Relaxed structures: Pmc21 InGaN2(110) [wurtzite (10-10)] on Pmn21 Cu2CdSiSe4(110)

2 cells of InGaN2(110) on 1 of Cu2CdSiSe4(110), with [1-10] along [001]; the film is strained by −2.7% and −3.9% in the plane and +2.9% along its normal. The learned potential PET-MAD placed the film on the substrate, for up to three pairs of terminations. DFT then relaxed up to 6 Å on each side of the interface, with the rest of the substrate held and the rest of the film rigid, and the same atoms of each slab alone.

The interface (10 Cd, 20 Cu, 32 Ga, 32 In, 64 N, 40 Se and 10 Si atoms), relaxed in r2SCAN+rVV10:
208
Lattice="6.5564 0 0 0 10.4746 0 0 0 61.44" pbc="T T F"
Se 2.696 9.761 6.521
Se 5.617 1.955 7.047
Cd 0.272 10.16 7.328
Cu 3.415 1.249 7.579
Se 2.519 6.276 7.641
Si 3.228 8.334 8.223
Se 5.539 8.141 8.329
Cu 0.368 6.187 8.441
Se 2.194 2.754 8.894
Si 6.462 2.562 9.066
Se 5.543 4.615 9.444
Cu 3.094 4.921 9.489
Cu 6.549 9.295 10.19
Se 2.402 9.072 10.262
Cd 3.235 1.104 10.707
Se 5.897 1.081 10.736
Se 2.626 5.514 11.742
Cd 6.533 5.529 11.725
Cu 3.278 7.798 12.124
Se 5.665 8.023 12.146
Cu 0 1.911 12.891
Se 2.387 1.969 13.109
Si 3.226 4.082 13.431
Se 5.519 3.952 13.584
Se 2.24 8.815 14.025
Si 6.504 8.686 14.178
Se 5.665 0.325 14.5
Cu 3.278 0.382 14.718
Se 2.387 4.745 15.463
Cu 0 4.97 15.485
Cd 3.255 7.239 15.884
Se 5.904 7.253 15.867
Se 2.626 1.133 16.909
Cd 6.533 1.147 16.892
Cu 3.278 3.417 17.291
Se 5.665 3.642 17.313
Cu 0 8.004 18.058
Se 2.387 8.062 18.276
Si 3.226 10.175 18.598
Se 5.519 10.046 18.751
Se 2.24 4.434 19.192
Si 6.504 4.304 19.345
Se 5.665 6.418 19.667
Cu 3.278 6.476 19.885
Se 2.387 0.363 20.63
Cu 0 0.588 20.652
Se 5.904 2.872 21.034
Cd 3.255 2.858 21.051
Se 2.626 7.226 22.076
Cd 6.533 7.24 22.059
Cu 3.278 9.51 22.458
Se 5.665 9.735 22.48
Cu 0 3.622 23.225
Se 2.387 3.68 23.443
Si 3.226 5.793 23.765
Se 5.519 5.664 23.918
Se 2.24 0.052 24.359
Si 6.504 10.398 24.512
Se 5.665 2.036 24.834
Cu 3.278 2.094 25.052
Se 2.387 6.456 25.797
Cu 0 6.681 25.819
Se 5.877 8.948 26.207
Cd 3.219 8.956 26.241
Se 2.602 2.847 27.161
Cd 6.472 2.965 27.281
Cu 3.239 5.101 27.631
Se 5.597 5.47 27.636
Cu 6.415 9.454 28.552
Se 2.288 9.815 28.647
Si 3.212 1.442 28.872
Se 5.49 1.128 28.987
Se 2.066 6.378 29.314
Si 6.397 5.928 29.776
Cu 3.464 8.236 29.979
Se 2.137 2.483 30.549
Se 5.719 8.077 30.451
Se 5.771 4.001 30.765
Cu 6.319 0.892 31.142
Cd 3.286 4.915 31.07
In 3.293 8.047 32.845
In 3.294 2.276 32.916
N 3.264 0.18 33.025
N 0.14 0.757 32.977
N 3.203 5.891 33.002
N 0.143 5.875 33.05
Ga 6.553 2.628 33.252
Ga 6.544 7.66 33.312
N 1.647 3.301 33.865
Ga 1.658 5.249 33.944
N 1.517 8.545 33.892
Ga 1.623 10.442 33.948
In 4.952 5.243 33.989
N 4.913 3.083 34.117
In 5.062 10.43 34.066
N 4.981 8.314 34.156
N 1.595 0.472 35.876
In 1.694 2.617 35.906
N 1.629 5.679 35.903
In 1.701 7.816 35.908
Ga 4.971 2.576 36.042
N 5.084 5.891 36.035
Ga 4.977 7.793 36.05
N 5.097 0.676 36.058
N 6.52 3.289 36.897
Ga 0.051 5.202 36.944
N 6.532 8.52 36.902
In 3.371 5.213 37.03
Ga 0.054 10.433 36.961
In 3.354 10.465 37.012
N 3.408 3.071 37.088
N 3.409 8.324 37.083
N 0.027 0.451 38.861
In 0.088 2.594 38.899
N 0.027 5.688 38.861
In 0.088 7.831 38.899
N 3.49 0.667 39.017
Ga 3.4 2.574 38.984
N 3.49 5.905 39.017
Ga 3.4 7.811 38.984
N 4.924 3.288 39.894
Ga 5.014 5.198 39.929
N 4.924 8.525 39.894
Ga 5.014 10.435 39.929
In 1.768 5.207 40.011
In 1.768 10.444 40.011
N 1.823 3.067 40.053
N 1.823 8.304 40.053
N 4.97 0.451 41.845
N 4.97 5.688 41.845
In 5.031 2.594 41.883
In 5.031 7.831 41.883
N 1.877 0.667 42.001
Ga 1.787 2.574 41.968
N 1.877 5.905 42.001
Ga 1.787 7.811 41.968
N 3.311 3.288 42.878
Ga 3.4 5.198 42.914
N 3.311 8.525 42.878
Ga 3.4 10.435 42.914
N 0.21 3.067 43.037
In 0.155 5.207 42.996
N 0.21 8.304 43.037
In 0.155 10.444 42.996
N 3.357 0.451 44.829
N 3.357 5.688 44.829
In 3.418 2.594 44.867
In 3.418 7.831 44.867
N 0.263 0.667 44.986
Ga 0.173 2.574 44.952
N 0.263 5.905 44.986
Ga 0.173 7.811 44.952
N 1.698 3.288 45.863
Ga 1.787 5.198 45.898
N 1.698 8.525 45.863
Ga 1.787 10.435 45.898
N 5.153 3.067 46.021
In 5.098 5.207 45.98
N 5.153 8.304 46.021
In 5.098 10.444 45.98
N 1.744 0.451 47.813
N 1.744 5.688 47.813
In 1.804 2.594 47.851
Ga 5.117 2.574 47.937
In 1.804 7.831 47.851
Ga 5.117 7.811 47.937
N 5.207 0.667 47.97
N 5.207 5.905 47.97
N 0.084 3.288 48.847
N 0.084 8.525 48.847
Ga 0.174 5.198 48.882
Ga 0.174 10.435 48.882
N 3.54 3.067 49.005
In 3.484 5.207 48.964
N 3.54 8.304 49.005
In 3.484 10.444 48.964
N 0.144 0.466 50.779
N 0.144 5.703 50.779
In 0.204 2.608 50.852
Ga 3.516 2.587 50.922
In 0.204 7.846 50.852
Ga 3.516 7.824 50.922
N 3.597 0.671 50.958
N 3.597 5.909 50.958
N 5.035 3.28 51.846
Ga 5.14 5.179 51.803
N 5.035 8.518 51.846
Ga 5.14 10.416 51.803
In 1.865 5.21 51.915
In 1.865 10.447 51.915
N 1.954 3.07 51.983
N 1.954 8.307 51.983
N 5.137 0.484 53.728
N 5.137 5.721 53.728
In 5.134 2.606 53.901
In 5.134 7.843 53.901
N 1.993 0.7 53.964
Ga 1.931 2.618 53.967
N 1.993 5.937 53.964
Ga 1.931 7.856 53.967
Ga 3.545 5.047 54.478
Ga 3.545 10.285 54.478
In 0.292 5.088 54.836
In 0.292 10.325 54.836
N 0.347 3.036 54.925
N 3.432 3.295 54.891
N 0.347 8.273 54.925
N 3.432 8.532 54.891

The strained slab of Pmc21 InGaN2(110) [wurtzite (10-10)] alone (32 Ga, 32 In and 64 N atoms), relaxed in r2SCAN+rVV10:
128
Lattice="6.5564 0 0 0 10.4746 0 0 0 35.84" pbc="T T F"
N 3.227 0.429 6.935
N 3.227 5.666 6.935
N 0.139 0.685 6.963
In 3.281 2.485 6.996
N 0.139 5.922 6.963
In 3.281 7.722 6.996
Ga 0.025 2.438 7.383
Ga 0.026 7.675 7.383
Ga 1.64 0.007 7.879
N 1.586 3.327 7.892
Ga 1.64 5.245 7.879
N 1.586 8.565 7.892
In 4.997 5.229 7.952
In 4.997 10.466 7.952
N 4.981 3.109 8.128
N 4.981 8.347 8.128
N 1.62 0.465 9.873
In 1.707 2.602 9.935
N 1.62 5.702 9.873
In 1.707 7.84 9.935
N 5.095 0.671 10.011
N 5.095 5.909 10.011
Ga 4.983 2.569 10.05
Ga 4.983 7.806 10.05
N 6.529 3.3 10.893
Ga 0.056 5.215 10.929
N 6.529 8.537 10.893
Ga 0.056 10.453 10.929
In 3.372 0 11.003
In 3.372 5.237 11.003
N 3.424 3.096 11.081
N 3.424 8.333 11.081
N 0.029 0.462 12.851
In 0.09 2.605 12.89
N 0.029 5.7 12.851
In 0.09 7.842 12.89
N 3.492 0.679 13.008
Ga 3.402 2.585 12.975
N 3.492 5.916 13.008
Ga 3.402 7.822 12.975
N 4.926 3.299 13.885
Ga 5.015 5.209 13.92
N 4.926 8.536 13.885
Ga 5.015 10.446 13.92
N 1.825 3.078 14.044
In 1.77 5.218 14.002
N 1.825 8.316 14.044
In 1.77 10.456 14.002
N 4.972 0.462 15.836
N 4.972 5.7 15.836
In 5.033 2.605 15.874
In 5.033 7.842 15.874
N 1.879 0.679 15.992
Ga 1.788 2.585 15.959
N 1.879 5.916 15.992
Ga 1.788 7.822 15.959
N 3.313 3.299 16.869
Ga 3.402 5.209 16.904
N 3.313 8.536 16.869
Ga 3.402 10.446 16.904
N 0.212 3.078 17.028
In 0.156 5.218 16.987
N 0.212 8.316 17.028
In 0.156 10.456 16.987
N 3.359 0.462 18.82
N 3.359 5.7 18.82
Ga 0.175 2.585 18.943
In 3.42 2.605 18.858
Ga 0.175 7.822 18.943
In 3.42 7.842 18.858
N 0.265 0.679 18.977
N 0.265 5.916 18.977
N 1.699 3.299 19.854
Ga 1.789 5.209 19.889
N 1.699 8.536 19.854
Ga 1.789 10.446 19.889
N 5.155 3.078 20.012
In 5.1 5.218 19.971
N 5.155 8.316 20.012
In 5.1 10.456 19.971
N 1.746 0.462 21.804
In 1.806 2.605 21.842
N 1.746 5.7 21.804
In 1.806 7.842 21.842
Ga 5.118 2.585 21.927
Ga 5.118 7.822 21.927
N 5.208 0.679 21.961
N 5.208 5.916 21.961
N 0.086 3.299 22.838
N 0.086 8.536 22.838
Ga 0.176 5.209 22.873
Ga 0.176 10.446 22.873
N 3.542 3.078 22.996
In 3.486 5.218 22.955
N 3.542 8.316 22.996
In 3.486 10.456 22.955
N 0.146 0.477 24.77
In 0.206 2.62 24.843
N 0.146 5.715 24.77
In 0.206 7.857 24.843
N 3.599 0.683 24.949
Ga 3.518 2.598 24.913
N 3.599 5.92 24.949
Ga 3.518 7.835 24.913
N 5.037 3.292 25.837
Ga 5.142 5.19 25.794
N 5.037 8.529 25.837
Ga 5.142 10.427 25.794
In 1.867 5.221 25.906
In 1.867 10.458 25.906
N 1.955 3.081 25.974
N 1.955 8.318 25.974
N 5.139 0.495 27.719
N 5.139 5.732 27.719
In 5.136 2.618 27.892
In 5.136 7.855 27.892
N 1.995 0.711 27.955
Ga 1.933 2.63 27.957
N 1.995 5.949 27.955
Ga 1.933 7.867 27.957
Ga 3.547 5.059 28.469
Ga 3.547 10.296 28.469
In 0.294 5.099 28.827
In 0.294 10.336 28.827
N 0.349 3.047 28.916
N 3.434 3.306 28.882
N 0.349 8.284 28.916
N 3.434 8.543 28.882
